Relaxed crystal structures

Ac2Ti3O9 (Cmmm), relaxed in r2SCAN:
{"group": "Cmmm", "cell": {"a": 16.575, "b": 5.521, "c": 7.915}, "sites": [["Ac", "2a", 0, 0, 0], ["Ac", "4g", 0.3346, 0, 0], ["Ac", "2d", 0, 0, 0.5], ["Ti", "4l", 0, 0.5, 0.2602], ["Ti", "8o", 0.1715, 0, 0.2661], ["O", "2b", 0.5, 0, 0], ["O", "4g", 0.1647, 0, 0], ["O", "2c", 0.5, 0, 0.5], ["O", "4h", 0.1595, 0, 0.5], ["O", "8m", 0.25, 0.25, 0.2305], ["O", "16r", 0.0808, 0.2431, 0.2426]]}

RaTiO3 (R3m), relaxed in r2SCAN:
{"group": "R3m", "cell": {"a": 5.796, "c": 7.164}, "sites": [["Ra", "3a", 0, 0, 0], ["Ti", "3a", 0, 0, 0.4809], ["O", "9b", 0.1605, 0.321, 0.3539]]}

SrSiO3 (Pnma), relaxed in r2SCAN:
{"group": "Pnma", "cell": {"a": 4.378, "b": 5.489, "c": 12.107}, "sites": [["Sr", "4c", 0.2694, 0.25, 0.0838], ["Si", "4c", 0.6729, 0.25, 0.6702], ["O", "4c", 0.8043, 0.25, 0.7987], ["O", "8d", 0.7429, 0.4915, 0.6005]]}

MgTi2O4 (P41212), relaxed in r2SCAN:
{"group": "P4_12_12", "cell": {"a": 6, "c": 8.476}, "sites": [["Mg", "4a", 0.7463, 0.7463, 0], ["Ti", "8b", 0.9934, 0.2512, 0.8709], ["O", "8b", 0.4877, 0.246, 0.1172], ["O", "8b", 0.245, 0.0193, 0.8847]]}
